Relaxed point defects in MgZnSi2P4 (I-4)

Each is one defect in a periodic cell, named by the atoms that it adds and removes. Nearby atoms may have rearranged, and its site needn't be the most stable one. Unless it was free, the lattice is the bulk crystal's, which may come from another functional.

B in place of one Si atom (BMg6P24Si11Zn6, charge -1), loosely relaxed in r2SCAN:
48
Lattice="2.7627 -8.2882 -5.2153 2.7627 8.2882 -5.2153 8.2882 -2.7627 5.2153" pbc="T T T"
Zn 5.561 -2.708 -7.746
Si 8.222 -0.011 -7.748
Zn 5.501 2.703 -7.745
P 4.188 -4.316 -6.546
P 6.755 -1.105 -6.399
P 4.315 1.092 -6.411
Mg 2.798 2.725 -5.257
Si 5.53 -5.535 -5.215
Mg 2.807 -2.733 -5.164
Mg 8.282 -2.738 -5.247
B 5.528 -0.007 -5.221
Si 11.056 -0.002 -5.196
Mg 8.226 2.743 -5.215
Si 5.515 5.529 -5.22
P 4.433 -1.218 -4.022
P 6.625 1.224 -4.028
P 4.308 -6.857 -3.854
P 6.749 -4.186 -3.877
P 12.28 -4.205 -3.865
P 4.289 4.2 -3.867
P 9.872 -1.36 -3.846
Si 5.516 -2.698 -2.681
Zn 2.825 -0.027 -2.693
Zn 8.229 0.023 -2.692
Si 5.526 2.695 -2.687
Zn 8.284 -5.519 -2.593
Zn 8.277 5.52 -2.604
Si 11.124 -2.762 -2.547
P 4.103 -3.933 -1.376
P 1.44 -1.535 -1.375
P 6.949 -1.537 -1.356
P 4.094 1.533 -1.358
P 9.613 1.53 -1.367
P 6.937 3.937 -1.373
P 9.626 -9.505 -1.337
P 6.951 -7.077 -1.323
P 9.636 -3.982 -1.33
Si 8.28 -2.761 -0.014
Mg 0.013 -0.005 0.006
Mg 5.498 -0.017 0.015
Si 8.29 2.754 -0.008
P 7.054 -4.107 1.32
P 9.501 -1.425 1.332
P 7.065 1.424 1.338
P 9.526 -6.964 1.368
P 3.932 -1.421 1.386
Si 8.283 -5.528 2.595
Si 8.29 -0.001 2.602

B in place of one Si atom (BMg6P24Si11Zn6, charge +1), loosely relaxed in r2SCAN:
48
Lattice="2.7627 -8.2882 -5.2153 2.7627 8.2882 -5.2153 8.2882 -2.7627 5.2153" pbc="T T T"
Zn 5.163 -2.477 -7.553
P 4.205 -4.341 -6.558
P 4.087 1.266 -6.648
P 6.808 -1.107 -6.517
Mg 8.257 -2.776 -5.331
Si 5.609 -5.517 -5.233
Mg 2.774 -2.756 -5.191
Si 5.383 0.128 -5.233
Mg 2.727 2.746 -5.135
P 9.794 -1.356 -3.969
P 6.258 1.909 -4.019
P 4.824 3.587 -4.026
P 4.347 -6.852 -3.926
P 6.8 -4.167 -3.895
P 12.183 -4.147 -3.948
P 4.316 -1.288 -3.861
Zn 2.799 -5.53 -2.653
Si 10.982 -2.756 -2.664
Si 5.595 -2.728 -2.669
Si 5.508 -8.279 -2.634
Zn 8.278 -5.519 -2.584
Zn 2.83 0.027 -2.5
Zn 8.248 5.442 -2.543
Zn 8.593 -0.193 -2.363
B 5.532 2.727 -2.331
P 4.216 -3.99 -1.423
P 6.841 3.858 -1.39
P 9.618 -9.533 -1.329
P 6.936 -7.081 -1.335
P 9.624 -3.976 -1.332
P 1.487 -1.635 -1.271
P 6.96 -1.518 -1.308
P 4.227 1.622 -1.349
P 9.646 1.578 -1.302
Si 8.299 -8.286 -0.02
Mg 5.58 -5.51 0.037
Si 2.894 -2.878 -0.013
Si 8.303 -2.769 0.034
Mg 0.039 -0.021 -0.018
Si 8.189 2.736 -0.009
Mg 5.478 -0.013 0.053
P 9.511 -6.964 1.338
P 7.099 -4.098 1.392
P 3.961 -1.495 1.403
P 9.516 -1.467 1.414
P 7.052 1.401 1.38
Si 8.336 -5.535 2.619
Si 8.272 -0.027 2.618

B in place of one Si atom (BMg6P24Si11Zn6, atomic moments summing to 0.5 μB), loosely relaxed in r2SCAN:
48
Lattice="2.7627 -8.2882 -5.2153 2.7627 8.2882 -5.2153 8.2882 -2.7627 5.2153" pbc="T T T"
Zn 5.55 -2.745 -7.765
Si 8.227 0.015 -7.746
Zn 5.517 2.742 -7.744
P 4.18 -4.31 -6.551
P 4.38 1.048 -6.451
P 6.679 -1.067 -6.435
Mg 8.274 -2.754 -5.257
Mg 2.807 2.737 -5.273
Si 5.527 -5.532 -5.22
Mg 2.803 -2.74 -5.157
Mg 8.231 2.744 -5.196
B 5.518 -0.009 -5.135
P 4.42 -1.231 -3.993
P 6.631 1.229 -4.003
P 4.293 -6.847 -3.859
P 6.739 -4.176 -3.883
P 12.289 -4.212 -3.881
P 9.866 -1.356 -3.866
P 4.302 4.187 -3.875
Si 5.517 -2.699 -2.655
Zn 2.81 -0.032 -2.674
Zn 8.232 0.02 -2.674
Si 5.522 2.691 -2.665
Zn 8.292 -5.522 -2.609
Si 11.108 -2.791 -2.557
P 9.63 -9.497 -1.356
P 4.11 -3.932 -1.354
P 1.437 -1.538 -1.371
P 4.087 1.524 -1.353
P 9.616 1.532 -1.376
P 6.941 3.946 -1.385
P 6.955 -7.063 -1.32
P 9.632 -3.992 -1.331
P 6.955 -1.535 -1.349
Si 8.306 -8.288 0.013
Si 2.751 -2.751 0.001
Si 8.285 -2.761 -0.013
Mg 0.009 0.002 -0.01
Mg 5.494 -0.019 0.021
Si 8.282 2.748 -0.014
P 7.061 -4.102 1.319
P 9.526 -1.433 1.316
P 7.066 1.42 1.331
P 9.526 -6.966 1.374
P 3.923 -1.416 1.399
Si 8.282 -5.522 2.593
Zn 5.522 -2.765 2.604
Si 8.302 -0.001 2.588

Al in place of one Mg atom (AlMg11P48Si24Zn12, charge +1), relaxed in r2SCAN:
96
Lattice="-8.2882 -8.2882 -5.2153 8.2882 -8.2882 -5.2153 5.5255 -5.5255 10.4306" pbc="T T T"
P 1.472 -15.208 -9.131
Zn -0.016 -13.813 -7.805
P 1.339 -12.279 -6.552
P -4.23 -12.224 -6.561
P 1.328 -17.801 -6.539
Si 0.007 -16.572 -5.194
Mg 2.785 -13.791 -5.185
Si -0.004 -11.061 -5.214
Si -5.547 -11.024 -5.185
Si 5.56 -11.035 -5.246
Mg -2.753 -8.288 -5.212
Mg 2.764 -8.295 -5.214
P 4.309 -17.94 -3.862
P 1.233 -15.242 -3.861
P -1.218 -12.394 -3.877
P 4.359 -12.347 -3.872
P -4.309 -9.711 -3.862
P 1.213 -9.721 -3.879
P 6.816 -9.656 -3.918
P -1.209 -6.858 -3.87
P 4.307 -6.862 -3.857
Zn 2.783 -16.577 -2.6
Si 0.008 -13.813 -2.609
Si 5.542 -13.805 -2.608
Zn -2.75 -11.056 -2.607
Zn 8.309 -11.055 -2.603
Zn 2.775 -11.038 -2.625
Si -5.545 -8.316 -2.599
Si 0.003 -8.292 -2.612
Si 5.548 -8.259 -2.598
Zn -2.774 -5.551 -2.611
Zn 2.749 -5.521 -2.594
P 1.443 -12.59 -1.359
P 4.133 -9.513 -1.353
P -1.424 -3.987 -1.36
P 4.162 -20.627 -1.292
P -1.414 -15.035 -1.346
P 4.105 -15.013 -1.347
P 6.967 -12.591 -1.342
P -1.43 -9.501 -1.346
P -4.124 -7.081 -1.339
P 1.435 -7.087 -1.346
P 6.956 -7.06 -1.314
Mg 0.029 -16.598 -0.027
Mg 5.524 -16.572 -0.005
Si 2.763 -13.804 -0.001
Si 8.3 -13.817 0.001
Mg 5.54 -11.056 0.022
Mg 0.011 -11.048 -0.016
Si -2.775 -8.304 0.001
Si 2.786 -8.293 -0.011
Mg 0.002 -5.541 -0.01
Mg 5.496 -5.497 -0.007
Al 0.007 -0.006 -0.002
P 7.077 -15.152 1.341
P 1.54 -15.149 1.333
P -1.538 -12.489 1.319
P 1.56 -9.623 1.328
P -1.557 -6.957 1.332
P 3.985 -6.955 1.337
P 1.542 -4.107 1.341
P 3.981 -18 1.355
P 3.98 -12.481 1.352
P 9.517 -12.487 1.351
P 7.091 -9.625 1.362
Si 2.755 -16.561 2.61
Si 8.28 -16.591 2.604
Zn 0.009 -13.799 2.591
Zn 5.536 -13.81 2.614
Zn 11.053 -13.836 2.604
Si -2.732 -11.073 2.6
Si 8.305 -11.061 2.618
Si 2.767 -11.046 2.604
Zn 0.01 -8.281 2.585
Zn 5.531 -8.284 2.606
Si 2.769 -5.535 2.605
P 4.195 -15.363 3.872
P 9.716 -15.37 3.863
P 1.341 -12.273 3.869
P 6.867 -12.256 3.888
P 9.768 -9.874 3.87
P -1.335 -9.834 3.857
P 4.193 -9.833 3.87
P 1.337 -6.747 3.87
P 4.199 -4.318 3.86
Si -0.027 -11.076 5.184
Si 5.526 -11.034 5.226
Mg 2.733 -8.325 5.216
Si 5.528 -5.537 5.2
Mg 2.769 -2.781 5.209
Si 11.074 -11.077 5.25
P 4.291 -6.866 6.531
P 1.176 -9.765 6.56
P 6.752 -9.692 6.565
Si 5.497 -8.273 7.808
P 6.896 -7.006 9.124

Al in place of one Mg atom (AlMg5P24Si12Zn6, charge +1), loosely relaxed in HSE06:
48
Lattice="2.7627 -8.2882 -5.2153 2.7627 8.2882 -5.2153 8.2882 -2.7627 5.2153" pbc="T T T"
Zn 5.546 -2.762 -7.822
Si 8.273 -0.041 -7.819
Zn 5.504 2.767 -7.819
P 4.187 -4.32 -6.568
P 4.196 1.206 -6.55
P 6.861 -1.228 -6.526
Si 5.499 -5.549 -5.24
Mg 8.261 -2.811 -5.184
Si 5.521 -0.002 -5.203
Si 11.049 -0.014 -5.195
Mg 2.773 2.768 -5.223
Si 5.51 5.546 -5.187
P 4.243 -6.931 -3.919
P 6.685 -4.238 -3.852
P 12.333 -4.128 -3.924
P 9.831 -1.353 -3.885
P 4.298 -1.342 -3.875
P 6.741 1.344 -3.884
P 4.314 4.187 -3.872
Zn 8.298 -5.527 -2.611
Si 5.507 -2.763 -2.615
Si 11.066 -2.736 -2.62
Zn 2.767 0.018 -2.609
Zn 8.278 -0.005 -2.618
Si 5.533 2.76 -2.615
Si 11.015 2.775 -2.628
Zn 8.294 5.506 -2.608
P 6.965 -7.108 -1.363
P 9.651 -3.975 -1.365
P 6.946 -1.562 -1.354
P 9.632 1.55 -1.35
P 9.688 -9.547 -1.295
P 4.062 -3.941 -1.347
P 1.363 -1.495 -1.303
P 4.109 1.554 -1.337
P 6.951 3.968 -1.332
Mg 5.517 -5.527 -0.035
Mg 11.053 -5.53 -0.01
Si 8.3 -2.762 -0.031
Mg 5.553 0.016 -0.002
Si 8.317 2.768 -0.022
P 9.499 -6.934 1.341
P 7.074 -4.096 1.301
P 3.99 -1.414 1.345
P 9.513 -1.432 1.316
P 7.114 1.438 1.35
Si 8.325 -0.016 2.589
Al 8.288 -2.765 5.207

Al in place of one Mg atom (AlMg5P24Si12Zn6, atomic moments summing to 0.2 μB), relaxed in HSE06:
48
Lattice="2.7627 -8.2882 -5.2153 2.7627 8.2882 -5.2153 8.2882 -2.7627 5.2153" pbc="T T T"
Zn 5.541 -2.759 -7.836
Si 8.266 -0.027 -7.826
Zn 5.508 2.758 -7.841
P 4.179 -4.32 -6.577
P 6.86 -1.225 -6.529
P 4.198 1.214 -6.55
Si 5.49 -5.552 -5.246
Mg 8.267 -2.804 -5.19
Si 5.521 0.002 -5.207
Si 11.047 0.001 -5.203
Mg 2.774 2.768 -5.216
Si 5.533 5.531 -5.196
P 4.236 -6.933 -3.923
P 6.688 -4.238 -3.865
P 12.337 -4.124 -3.932
P 4.3 -1.343 -3.872
P 9.835 -1.342 -3.881
P 6.738 1.344 -3.877
P 4.321 4.192 -3.867
Zn 8.291 -5.526 -2.622
Si 5.503 -2.78 -2.617
Si 11.078 -2.73 -2.63
Zn 2.763 0.01 -2.611
Zn 8.275 -0.007 -2.625
Si 5.531 2.763 -2.614
P 6.949 -7.089 -1.357
P 9.654 -3.972 -1.373
P 6.94 -1.567 -1.356
P 9.638 1.548 -1.353
P 9.678 -9.544 -1.274
P 4.078 -3.971 -1.341
P 1.376 -1.496 -1.273
P 4.108 1.549 -1.335
P 6.956 3.968 -1.333
Mg 5.521 -5.526 -0.022
Mg 11.047 -5.532 -0.008
Si 8.295 -2.77 -0.032
Mg 5.551 0.01 0.007
Si 8.324 2.768 -0.027
P 7.074 -4.09 1.319
P 9.511 -1.44 1.32
P 9.491 -6.931 1.358
P 3.987 -1.419 1.358
P 7.117 1.441 1.354
Si 8.262 -5.497 2.6
Zn 5.538 -2.778 2.604
Si 8.312 -0.032 2.592
Al 8.281 -2.759 5.186
